Relaxed structures from a DFT study of an adlayer of N(CH3)2 on Si-terminated hexagonal MoSi2(10-11)

They can include metastable forms and reference structures, such as a clean host or a free molecule. Learned potentials proposed many of the starting structures, and made any amorphous part.

A slab (C16H48Mo18N8Si42), relaxed in rev-vdW-DF2 with the first 27 atoms held:
132
Lattice="10.3614 0 0 -1.1248 10.3002 0 0 0 25" pbc="T T F"
Si 4.466 0.665 6
Si 9.451 2.389 6.018
Si 7.545 4.098 6
Si 2.169 5.822 6.018
Si 0.262 7.532 6
Si 5.248 9.255 6.018
Si 1.502 1.751 6.596
Si 4.58 5.184 6.596
Si 7.659 8.617 6.596
Si 7.383 1.099 7.139
Mo 5.476 2.832 7.148
Si 0.1 4.532 7.139
Mo 8.555 6.265 7.148
Si 3.179 7.965 7.139
Mo 1.273 9.699 7.148
Mo 9.818 0.487 7.717
Mo 2.536 3.92 7.717
Mo 5.614 7.354 7.717
Si 3.408 1.566 8.296
Mo 8.417 3.292 8.287
Si 6.487 4.999 8.296
Mo 1.134 6.726 8.287
Si -0.796 8.433 8.296
Mo 4.213 10.159 8.287
Si 0.491 2.657 8.839
Si 3.57 6.09 8.839
Si 6.649 9.524 8.839
Si 1.383 0.326 9.367
Si 6.327 2.135 9.422
Si 4.415 3.817 9.43
Si 7.586 7.238 9.356
Si 2.135 8.982 9.424
Si 9.492 5.583 9.493
Si 8.748 1.442 9.99
Si 1.505 4.903 9.997
Si 4.526 8.29 9.982
Mo 2.313 2.468 10.491
Si 7.366 4.321 10.498
Mo 5.493 6.006 10.473
Mo 8.549 9.397 10.499
Si 4.278 0.869 10.7
Mo 2.525 7.09 11.024
Si 0.077 7.645 11.041
Mo 6.748 0.188 11.098
Mo 9.744 3.569 11.111
Si 0.245 1.238 11.643
Si 6.473 8.17 11.594
Mo 1.111 9.935 11.633
Mo 5.222 3.226 11.696
Mo 8.298 6.516 11.747
Si 3.637 9.06 12.107
Si 7.552 2.48 12.152
Si 1.692 4.116 12.308
Si 3.898 5.321 12.363
Si 8.65 0.262 12.757
Si 6.58 5.043 13.03
Si 9.669 5.016 13.095
Si 3.402 2.599 13.407
N 2.74 0.814 13.497
Si 4.171 7.263 13.616
Si 9.366 8.169 13.786
H 4.7 0.25 13.924
H 6.321 0.542 13.874
H 0.863 1.671 13.921
N 7.963 1.779 13.877
H 1.146 6.743 13.866
H 6.71 7.81 14.133
H 2.366 9.28 14.223
H 5.803 9.295 14.202
H -0.115 10.199 14.181
C 3.694 0.051 14.303
C 1.513 0.865 14.292
N 7.924 9.526 14.289
H 5.964 2.152 14.424
H 9.71 2.813 14.427
H 2.075 5.347 14.403
C 6.707 1.355 14.494
H 8.185 3.706 14.648
C 1.188 5.955 14.647
C 6.68 8.793 14.608
C 8.665 2.722 14.739
N -0.034 5.18 14.714
N 6.539 5.087 14.8
H 1.286 3.586 15.022
H 9.831 1.017 15.143
H 5.149 3.588 15.054
H 7.915 6.608 15.161
N 3.216 2.834 15.251
H 1.471 8.405 15.331
H 3.642 0.322 15.36
H 1.722 1.03 15.356
N 3.913 7.436 15.382
C 9.421 0.073 15.461
H 6.854 1.038 15.538
C 5.896 4.113 15.635
H 1.36 6.424 15.61
N -0.579 8.015 15.63
H 4.334 9.507 15.615
H 3.669 5.37 15.719
C 7.077 6.104 15.654
H 6.571 8.702 15.69
H 8.613 2.424 15.794
C 1.986 3.313 15.813
H 6.302 6.827 15.943
H 8.543 0.26 16.09
H 4.902 1.805 16.113
H 6.63 3.412 16.078
C -0.441 4.836 16.064
C 0.715 8.449 16.11
H 9.058 9.886 16.056
H 8.842 4.82 16.177
C 4.076 8.627 16.204
C 3.724 6.309 16.277
C 3.942 2.253 16.376
H -0.08 3.856 16.414
H 1.502 2.54 16.456
H 2.138 4.187 16.477
H 5.39 4.586 16.482
H 0.684 9.487 16.521
H 7.431 5.658 16.596
H 7.893 7.965 16.683
H -0.041 5.586 16.759
C 8.968 7.919 16.849
H 3.158 8.847 16.78
H 3.329 1.471 16.879
H 2.804 6.427 16.881
H 4.556 6.255 17.005
H 1.058 7.811 16.952
H 4.882 8.47 16.951
H 4.126 3.024 17.153
H 9.184 6.993 17.412
H 9.207 8.753 17.541

A slab (C16H48Mo18N8Si42), relaxed in rev-vdW-DF2 with the first 27 atoms held:
132
Lattice="10.3614 0 0 -1.1248 10.3002 0 0 0 25" pbc="T T F"
Si 4.466 0.665 6
Si 9.451 2.389 6.018
Si 7.545 4.098 6
Si 2.169 5.822 6.018
Si 0.262 7.532 6
Si 5.248 9.255 6.018
Si 1.502 1.751 6.596
Si 4.58 5.184 6.596
Si 7.659 8.617 6.596
Si 7.383 1.099 7.139
Mo 5.476 2.832 7.148
Si 0.1 4.532 7.139
Mo 8.555 6.265 7.148
Si 3.179 7.965 7.139
Mo 1.273 9.699 7.148
Mo 9.818 0.487 7.717
Mo 2.536 3.92 7.717
Mo 5.614 7.354 7.717
Si 3.408 1.566 8.296
Mo 8.417 3.292 8.287
Si 6.487 4.999 8.296
Mo 1.134 6.726 8.287
Si -0.796 8.433 8.296
Mo 4.213 10.159 8.287
Si 0.491 2.657 8.839
Si 3.57 6.09 8.839
Si 6.649 9.524 8.839
Si 4.461 3.799 9.347
Si 7.563 7.236 9.344
Si 1.382 0.363 9.396
Si 6.349 2.1 9.415
Si 9.454 5.549 9.408
Si 2.155 8.999 9.415
Si 8.756 1.453 10.026
Si 4.601 8.274 9.985
Si 1.429 4.875 10.097
Si 7.365 4.235 10.494
Mo 5.451 5.949 10.457
Si 4.258 0.896 10.638
Mo 2.334 2.54 10.624
Si 0.096 7.684 10.552
Mo 8.5 9.395 10.617
Mo 6.703 0.138 11.143
Mo 9.725 3.658 11.088
Mo 2.505 7.051 11.054
Mo 5.288 3.139 11.573
Mo 8.396 6.479 11.566
Si 0.25 1.333 11.736
Si 3.291 4.713 11.69
Si 6.435 8.064 11.688
Mo 1.027 9.873 11.653
Si 3.499 9.185 11.949
Si 7.585 2.36 12.273
Si 0.429 5.982 12.366
Si 8.596 0.177 12.871
Si 7.158 4.787 12.924
Si 4.995 5.708 13.013
Si -0.809 8.33 12.97
Si 3.548 2.227 13.197
N 2.729 0.561 13.644
H 2.609 7.381 13.7
H 9.807 3.83 13.858
H 1.077 1.852 13.973
N 7.774 3.301 13.994
H 6.002 0.381 14.093
N 0.923 6.196 14.085
H 7.027 7.748 14.18
H 3.302 9.664 14.152
H 0.78 0.136 14.334
C 1.517 0.942 14.401
H 1.769 4.117 14.392
H 9.499 2.216 14.495
C 9.139 3.246 14.511
H 3.016 5.879 14.489
C 2.241 6.664 14.453
C 2.304 9.912 14.533
N 8.041 0.185 14.568
H 5.779 3.22 14.617
H 1.733 8.985 14.552
N 9.003 8.323 14.689
H 5.309 9.069 14.725
C 5.522 10.153 14.813
N 3.396 2.921 14.861
H 9.425 5.795 14.958
C 7.728 7.699 15.021
C 6.778 3.14 15.062
C 0.126 5.781 15.224
C 2.278 3.711 15.274
H 7.831 6.619 15.26
H 2.217 7.148 15.446
H 1.75 1.134 15.462
H 9.168 3.627 15.539
H 9.803 0.662 15.632
H 6.884 2.179 15.566
H 0.372 4.78 15.592
H 2.403 10.287 15.563
H 0.512 8.349 15.715
H 6.365 0.155 15.837
C 8.753 0.428 15.807
H 4.808 1.629 15.773
H 6.904 3.951 15.804
H 1.543 3.118 15.871
H 2.588 4.547 15.927
H 7.255 8.176 15.892
C -0.545 8.571 15.882
C 4.031 2.353 16.033
H 0.299 6.453 16.069
H -0.589 9.602 16.26
H 8.319 1.289 16.352
H 7.574 9.872 16.501
H 4.99 5.572 16.629
H 3.294 1.838 16.692
H 4.496 3.149 16.652
H 9.467 7.925 16.703
H 3.494 6.216 17.364
H 7.079 6.219 17.492
C 4.544 5.958 17.566
N 5.267 7.132 18.047
H 5.272 0.976 18.127
Si 4.367 8.623 18.056
H 4.553 5.144 18.317
C 6.665 6.827 18.316
H 6.971 1.44 18.414
H 7.264 7.741 18.388
C 6.118 0.864 18.822
N 5.325 9.755 18.983
H 6.791 6.245 19.25
H 7.348 9.878 19.661
H 5.836 1.321 19.789
C 6.346 9.546 19.998
H 6.405 8.49 20.284
H 6.098 10.127 20.904

A slab (C16H48Mo18N8Si42), relaxed in rev-vdW-DF2 with the first 27 atoms held:
132
Lattice="10.3614 0 0 -1.1248 10.3002 0 0 0 25" pbc="T T F"
Si 4.466 0.665 6
Si 9.451 2.389 6.018
Si 7.545 4.098 6
Si 2.169 5.822 6.018
Si 0.262 7.532 6
Si 5.248 9.255 6.018
Si 1.502 1.751 6.596
Si 4.58 5.184 6.596
Si 7.659 8.617 6.596
Si 7.383 1.099 7.139
Mo 5.476 2.832 7.148
Si 0.1 4.532 7.139
Mo 8.555 6.265 7.148
Si 3.179 7.965 7.139
Mo 1.273 9.699 7.148
Mo 9.818 0.487 7.717
Mo 2.536 3.92 7.717
Mo 5.614 7.354 7.717
Si 3.408 1.566 8.296
Mo 8.417 3.292 8.287
Si 6.487 4.999 8.296
Mo 1.134 6.726 8.287
Si -0.796 8.433 8.296
Mo 4.213 10.159 8.287
Si 0.491 2.657 8.839
Si 3.57 6.09 8.839
Si 6.649 9.524 8.839
Si 1.388 0.333 9.351
Si 6.313 2.097 9.41
Si 4.433 3.822 9.389
Si 9.487 5.564 9.416
Si 7.562 7.25 9.37
Si 2.178 8.975 9.432
Si 1.511 4.849 9.878
Si 8.785 1.405 10.017
Si 4.632 8.295 10.002
Si 7.437 4.342 10.441
Mo 2.321 2.439 10.539
Mo 5.509 5.999 10.478
Si 0.141 7.636 10.566
Mo 8.535 9.32 10.581
Si 4.318 0.861 10.675
Mo 9.808 3.604 11.038
Mo 2.512 7.003 11.127
Mo 6.775 0.145 11.242
Mo 5.2 3.204 11.612
Mo 8.407 6.493 11.621
Mo 1.055 9.91 11.59
Si 0.172 1.186 11.732
Si 6.456 8.104 11.91
Si 7.502 2.511 11.951
Si 3.559 9.092 12.009
Si 2.032 4.372 12.109
Si 4.18 5.609 12.516
Si 6.575 5.079 12.736
Si 0.337 6.017 12.668
Si -0.693 8.381 12.977
Si 8.533 0.57 13.243
Si 3.459 2.538 13.303
H -0.231 3.131 13.295
N 2.765 0.777 13.483
N 8.183 2.446 13.646
H 9.009 4.368 13.876
H 4.79 0.426 13.998
H 1.057 1.905 13.964
C 9.285 3.32 13.991
H 2.495 7.238 14.03
H 2.62 9.299 14.086
H 0.836 0.161 14.191
C 3.782 0.08 14.282
C 1.548 0.981 14.292
H 6.374 1.678 14.344
H 6.505 3.398 14.377
N 0.833 6.001 14.426
Si 5.284 7.096 14.355
H 2.92 5.598 14.517
C 7.063 2.496 14.578
N 6.266 5.554 14.749
H 8.286 5.992 14.693
C 2.185 6.411 14.691
H 4.854 4.003 14.787
N -0.823 8.447 14.771
H 1.469 3.958 14.851
H 5.421 9.717 14.866
N 8.434 0.29 15.028
H 9.64 3.11 15.004
H 1.226 8.775 15.047
N 3.218 2.863 15.094
H 7.502 7.981 15.059
H 3.635 0.234 15.354
H 1.802 1.097 15.352
C 7.578 5.516 15.377
C 5.33 4.681 15.489
H 7.375 2.46 15.625
C 2.081 3.531 15.648
H 7.874 4.48 15.551
C 8.405 8.226 15.63
C 0.314 8.713 15.631
H 3.336 8.809 15.591
C 6.099 10.109 15.635
H 10.204 1.287 15.653
H -0.256 4.65 15.713
C 0.137 5.669 15.665
H 2.29 6.722 15.734
H 4.929 1.875 15.91
H -0.682 6.348 15.863
C 9.242 0.952 16.037
H 4.524 5.239 15.974
N 4.83 7.437 16.088
H 6.698 0.613 16.192
C 3.968 2.308 16.205
H 8.203 9.093 16.248
H 0.188 9.642 16.216
H 1.446 2.85 16.266
H 5.878 4.127 16.259
H 2.394 4.347 16.331
H 7.595 6.018 16.344
H 8.627 7.441 16.368
H 0.441 7.907 16.372
H 6.301 9.31 16.367
H 8.733 1.826 16.496
H 0.832 5.756 16.511
C 3.829 8.408 16.467
H 3.385 1.522 16.741
H 9.453 0.285 16.896
H 4.159 3.091 16.966
H 3.051 7.946 17.111
H 4.257 9.244 17.053
H 6.122 6.151 17.229
C 5.412 6.966 17.341
H 5.926 7.796 17.869
H 4.61 6.604 18.017

A slab (C16H48Mo18N8Si42), relaxed in rev-vdW-DF2 with the first 27 atoms held:
132
Lattice="10.3614 0 0 -1.1248 10.3002 0 0 0 25" pbc="T T F"
Si 4.466 0.665 6
Si 9.451 2.389 6.018
Si 7.545 4.098 6
Si 2.169 5.822 6.018
Si 0.262 7.532 6
Si 5.248 9.255 6.018
Si 1.502 1.751 6.596
Si 4.58 5.184 6.596
Si 7.659 8.617 6.596
Si 7.383 1.099 7.139
Mo 5.476 2.832 7.148
Si 0.1 4.532 7.139
Mo 8.555 6.265 7.148
Si 3.179 7.965 7.139
Mo 1.273 9.699 7.148
Mo 9.818 0.487 7.717
Mo 2.536 3.92 7.717
Mo 5.614 7.354 7.717
Si 3.408 1.566 8.296
Mo 8.417 3.292 8.287
Si 6.487 4.999 8.296
Mo 1.134 6.726 8.287
Si -0.796 8.433 8.296
Mo 4.213 10.159 8.287
Si 0.491 2.657 8.839
Si 3.57 6.09 8.839
Si 6.649 9.524 8.839
Si 1.393 0.326 9.352
Si 6.322 2.123 9.438
Si 4.435 3.823 9.391
Si 9.44 5.564 9.419
Si 7.544 7.253 9.356
Si 2.183 8.969 9.442
Si 1.468 4.854 9.865
Si 8.727 1.474 10.03
Si 4.593 8.307 10.056
Mo 5.489 5.989 10.447
Mo 2.347 2.463 10.494
Si 7.413 4.207 10.565
Si 0.111 7.677 10.588
Mo 8.524 9.378 10.573
Si 4.292 0.849 10.674
Mo 6.736 0.167 11.144
Mo 9.822 3.66 11.083
Mo 2.483 6.998 11.134
Si 0.245 1.263 11.595
Mo 8.369 6.527 11.574
Mo 1.088 9.925 11.602
Mo 5.205 3.247 11.659
Si 6.425 8.094 11.866
Si 1.985 4.358 12.104
Si 3.563 9.069 12.149
Si 7.28 2.383 12.534
Si 4.155 5.543 12.473
Si 0.258 6.002 12.562
Si 8.709 0.272 12.709
Si 6.666 5.164 12.779
H 9.93 3.003 12.942
Si -0.733 8.327 13.161
N 2.818 0.962 13.422
Si 3.463 2.747 13.394
H 9.169 4.55 13.623
C 9.352 3.488 13.787
H 4.851 0.69 13.921
H 0.995 1.901 13.862
Si 4.397 7.502 13.893
N 8.138 2.786 14.041
H 0.985 0.135 14.054
H 2.276 6.993 14.147
C 1.579 1.035 14.195
H 2.708 9.552 14.188
C 3.855 0.343 14.251
N 0.614 5.778 14.314
H 5.652 9.416 14.255
N 7.541 10.29 14.446
H 2.679 5.317 14.536
N 6.425 5.434 14.478
H -0.293 3.36 14.606
H 7.747 7.001 14.624
C 1.94 6.114 14.717
H 5.509 3.621 14.759
H 1.436 8.605 14.754
C 6.203 10.082 14.932
H 6.742 0.72 15.006
H 1.313 3.816 15.045
N -0.632 8.412 15.019
H 4.462 4.97 15.059
H 9.06 5.764 15.149
H 9.771 1.664 15.158
N 3.211 2.987 15.204
C 5.493 4.625 15.185
C 6.995 6.5 15.241
H 3.701 0.589 15.3
H 1.783 1.155 15.264
C 9.488 0.656 15.448
C 7.763 3.003 15.432
C -0.27 5.621 15.448
H 6.259 7.259 15.55
C 0.691 8.653 15.547
H 0.041 0.111 15.642
H 7.614 4.067 15.632
H 6.864 2.449 15.71
N 4.094 7.733 15.692
H 4.137 9.866 15.75
C 1.989 3.446 15.813
H 1.961 6.361 15.778
H -0.196 4.632 15.935
H 6.238 9.632 15.934
H 5.002 2.089 15.963
H 7.819 8.562 15.96
H 8.569 2.679 16.104
H 0.76 9.636 16.058
H 7.447 6.103 16.169
H -0.019 6.345 16.229
C 8.856 8.345 16.195
C 4.041 2.496 16.293
H 5.742 4.59 16.256
H 0.965 7.91 16.317
H 8.932 0.712 16.394
H 1.474 2.643 16.391
C 3.955 9.01 16.386
H 2.177 4.263 16.539
H 3.857 5.733 16.457
H 8.907 7.37 16.701
C 4.037 6.752 16.782
H 2.945 9.111 16.828
H 3.514 1.692 16.859
H 9.191 9.079 16.949
H 4.239 3.298 17.032
H 4.674 9.064 17.229
H 4.976 6.769 17.374
H 3.217 7.025 17.475
